Relaxed structures: Fm-3m TiN(100) on Fm-3m Co2MnSn(111)

5 cells of TiN(100) on 3 of Co2MnSn(111), with [001] along [10-1]; the film is strained by +3.0% and −0.8% in the plane and −0.2% along its normal. The learned potential PET-MAD placed the film on the substrate, for up to three pairs of terminations. DFT then relaxed up to 6 Å on each side of the interface, with the rest of the substrate held and the rest of the film rigid, and the same atoms of each slab alone.

The interface (24 Co, 12 Mn, 30 N, 12 Sn and 30 Ti atoms), relaxed in r2SCAN+rVV10:
108
Lattice="4.197 0 0 -2.0985 10.9041 0 0 0 38.4" pbc="T T F"
Sn 2.099 1.212 6.593
Sn 0 4.846 6.593
Sn 2.099 8.481 6.593
Co 0 2.423 7.449
Co 2.099 6.058 7.449
Co 0 9.693 7.449
Mn 0 0 8.306
Mn 2.099 3.635 8.306
Mn 0 7.269 8.306
Co 2.099 1.212 9.163
Co 0 4.846 9.163
Co 2.099 8.481 9.163
Sn 0 2.423 10.019
Sn 2.099 6.058 10.019
Sn 0 9.693 10.019
Co 0 0 10.876
Co 2.099 3.635 10.876
Co 0 7.269 10.876
Mn 2.099 1.212 11.733
Mn 0 4.846 11.733
Mn 2.099 8.481 11.733
Co 0 2.423 12.589
Co 2.099 6.058 12.589
Co 0 9.693 12.589
Sn 0 0 13.446
Sn 2.099 3.635 13.446
Sn 0 7.269 13.446
Co 0.001 4.841 14.335
Co 2.098 8.476 14.267
Co 2.099 1.226 14.366
Mn 0.001 9.717 15.066
Mn 0.001 2.429 15.231
Mn 2.1 6.033 15.168
Co 0.001 7.26 15.948
Co 0.001 0.019 16.054
Co 2.1 3.644 16.108
Sn 2.1 8.435 16.793
Sn 0.003 4.856 16.894
Sn 2.101 1.283 17.032
Co 0.001 9.692 17.493
Co 2.102 6.029 17.945
Co 0.002 2.508 17.999
Mn 0.002 7.354 18.385
Mn 2.1 10.84 18.603
Mn 2.102 3.681 18.949
Co 0.003 5.131 19.441
Co 2.101 8.223 19.443
Co 0.004 9.704 19.633
Ti 0.003 3.224 21.144
N 2.101 3.287 21.111
Ti 2.102 5.559 21.075
N 0.004 1.134 21.202
Ti 2.102 1.143 21.199
N 0.003 5.527 21.242
Ti 0.003 7.666 21.267
N 2.101 7.707 21.267
N 0.004 9.895 21.422
Ti 2.102 9.986 21.351
N 0.004 3.336 23.246
N 2.102 1.175 23.29
Ti 2.102 3.362 23.264
Ti 0.003 5.486 23.279
N 2.102 5.506 23.252
N 0.003 7.682 23.329
Ti 2.102 7.66 23.329
Ti 0.004 1.188 23.356
Ti 0.004 9.892 23.381
N 2.102 9.884 23.376
Ti 2.102 1.186 25.42
Ti 0.004 3.339 25.396
N 2.102 3.339 25.414
N 0.003 5.506 25.42
Ti 2.102 5.501 25.424
Ti 0.003 7.664 25.428
N 2.102 7.686 25.446
Ti 2.102 9.882 25.444
N 0.004 1.165 25.454
N 0.003 9.881 25.466
N 2.103 1.152 27.527
N 0.004 3.333 27.527
N 2.103 5.514 27.527
N 0.004 7.695 27.527
N 2.103 9.875 27.527
Ti 0.003 1.153 27.555
Ti 2.101 3.334 27.555
Ti 0.003 5.514 27.555
Ti 2.101 7.695 27.555
Ti 0.003 9.876 27.555
N 0.004 1.151 29.649
Ti 2.101 1.151 29.629
Ti 0.002 3.332 29.629
N 2.102 3.332 29.649
N 0.004 5.513 29.649
Ti 2.101 5.513 29.629
Ti 0.002 7.694 29.629
N 2.102 7.693 29.649
N 0.004 9.874 29.649
Ti 2.101 9.875 29.629
Ti 0.004 1.15 31.62
Ti 2.103 3.33 31.62
Ti 0.004 5.511 31.62
Ti 2.103 7.692 31.62
Ti 0.004 9.873 31.62
N 2.104 1.153 31.792
N 0.005 3.334 31.792
N 2.104 5.515 31.792
N 0.005 7.696 31.792
N 2.104 9.877 31.792

The strained slab of Fm-3m TiN(100) alone (30 N and 30 Ti atoms), relaxed in r2SCAN+rVV10:
60
Lattice="4.197 0 0 -2.0985 10.9041 0 0 0 24" pbc="T T F"
N -0.007 2.018 6.69
N 2.092 4.199 6.69
N -0.007 6.38 6.69
N 2.092 8.56 6.69
N -0.007 10.742 6.69
Ti 2.091 2.018 6.85
Ti -0.007 4.199 6.85
Ti 2.092 6.38 6.85
Ti -0.007 8.561 6.85
Ti 2.091 10.742 6.85
N 2.092 2.018 8.825
N -0.007 4.199 8.825
N 2.092 6.38 8.825
N -0.007 8.561 8.825
N 2.092 10.742 8.825
Ti -0.007 2.019 8.852
Ti 2.092 4.199 8.852
Ti -0.007 6.38 8.852
Ti 2.092 8.562 8.853
Ti -0.007 10.741 8.852
Ti 2.092 2.019 10.915
Ti -0.007 4.199 10.916
Ti 2.092 6.379 10.915
Ti -0.007 8.561 10.916
Ti 2.092 10.741 10.916
N -0.007 2.018 10.968
N 2.092 4.199 10.968
N -0.006 6.38 10.968
N 2.092 8.561 10.968
N -0.006 10.742 10.968
N 2.093 2.019 13.041
N -0.006 4.2 13.041
N 2.093 6.38 13.041
N -0.006 8.561 13.041
N 2.093 10.742 13.041
Ti -0.007 2.019 13.069
Ti 2.091 4.2 13.069
Ti -0.007 6.381 13.069
Ti 2.091 8.562 13.069
Ti -0.007 10.743 13.069
Ti 2.091 2.018 15.143
Ti -0.008 4.199 15.143
Ti 2.091 6.38 15.143
Ti -0.008 8.56 15.143
Ti 2.091 10.741 15.143
N -0.006 2.018 15.163
N 2.092 4.198 15.163
N -0.006 6.379 15.163
N 2.092 8.56 15.163
N -0.006 10.741 15.163
Ti -0.006 2.016 17.134
Ti 2.093 4.197 17.134
Ti -0.006 6.378 17.134
Ti 2.093 8.559 17.134
Ti -0.006 10.74 17.134
N 2.094 2.02 17.306
N -0.005 4.201 17.306
N 2.094 6.382 17.306
N -0.005 8.563 17.306
N 2.094 10.743 17.306

The interface (24 Co, 12 Mn, 30 N, 12 Sn and 30 Ti atoms), relaxed in r2SCAN+rVV10:
108
Lattice="4.197 0 0 -2.0985 10.9041 0 0 0 40.32" pbc="T T F"
Co 2.099 1.212 7.072
Co 0 4.846 7.072
Co 2.099 8.481 7.072
Mn 0 2.423 7.929
Mn 2.099 6.058 7.929
Mn 0 9.693 7.929
Co 0 0 8.785
Co 2.099 3.635 8.785
Co 0 7.269 8.785
Sn 2.099 1.212 9.642
Sn 0 4.846 9.642
Sn 2.099 8.481 9.642
Co 0 2.423 10.499
Co 2.099 6.058 10.499
Co 0 9.693 10.499
Mn 0 0 11.355
Mn 2.099 3.635 11.355
Mn 0 7.269 11.355
Co 2.099 1.212 12.212
Co 0 4.846 12.212
Co 2.099 8.481 12.212
Sn 0 2.423 13.069
Sn 2.099 6.058 13.069
Sn 0 9.693 13.069
Co 0 0 13.925
Co 2.099 3.635 13.925
Co 0 7.269 13.925
Mn 2.098 1.217 14.784
Mn 0.001 4.847 14.781
Mn 2.1 8.483 14.781
Co 2.101 6.061 15.643
Co 0.001 9.701 15.637
Co 0 2.432 15.65
Sn 0 0.01 16.491
Sn 2.097 3.642 16.503
Sn 0.002 7.27 16.487
Co -0.001 4.851 17.349
Co 2.098 1.222 17.352
Co 2.101 8.482 17.355
Mn 2.101 6.066 18.221
Mn 0.004 9.687 18.186
Mn 0.001 2.445 18.264
Co 2.093 3.691 19.094
Co 0.01 7.266 19.062
Co -2.096 10.89 19.066
Sn 2.102 1.255 19.893
Sn -0.007 4.888 19.938
Sn 2.104 8.425 19.907
Ti 0.107 7.064 22.638
N 0.107 0.485 22.694
Ti 2.208 0.466 22.701
Ti 0.113 2.631 22.728
N 2.212 2.67 22.702
N 0.114 4.825 22.658
Ti 2.208 4.814 22.68
N 2.208 6.998 22.663
N 0.104 9.231 22.664
Ti 2.206 9.252 22.683
N 2.208 0.478 24.747
N 0.111 2.662 24.733
N 2.209 4.848 24.716
Ti 0.11 4.864 24.741
N 0.109 7.029 24.697
Ti 2.207 7.036 24.728
N 2.206 9.204 24.731
Ti 0.11 0.47 24.779
Ti 2.209 2.656 24.766
Ti 0.108 9.197 24.759
Ti 2.207 0.484 26.847
Ti 0.11 2.667 26.838
Ti 2.209 4.847 26.834
Ti 0.109 7.022 26.829
Ti 2.208 9.199 26.843
N 0.109 0.481 26.892
N 2.208 2.665 26.885
N 0.11 4.846 26.874
N 2.208 7.024 26.871
N 0.109 9.204 26.883
Ti 0.109 0.482 28.986
N 2.209 0.482 28.958
N 0.11 2.663 28.958
Ti 2.207 2.663 28.986
Ti 0.108 4.844 28.986
N 2.209 4.843 28.958
N 0.11 7.024 28.958
Ti 2.207 7.025 28.986
Ti 0.109 9.206 28.986
N 2.209 9.205 28.958
N 0.11 0.481 31.081
Ti 2.206 0.481 31.061
Ti 0.108 2.662 31.061
N 2.208 2.661 31.081
N 0.109 4.842 31.081
Ti 2.207 4.843 31.061
Ti 0.108 7.023 31.061
N 2.208 7.023 31.081
N 0.109 9.204 31.081
Ti 2.206 9.204 31.061
Ti 0.11 0.479 33.052
Ti 2.208 2.66 33.052
Ti 0.11 4.841 33.052
Ti 2.208 7.022 33.052
Ti 0.11 9.203 33.052
N 2.209 0.483 33.224
N 0.111 2.664 33.224
N 2.209 4.845 33.224
N 0.111 7.026 33.224
N 2.209 9.207 33.224
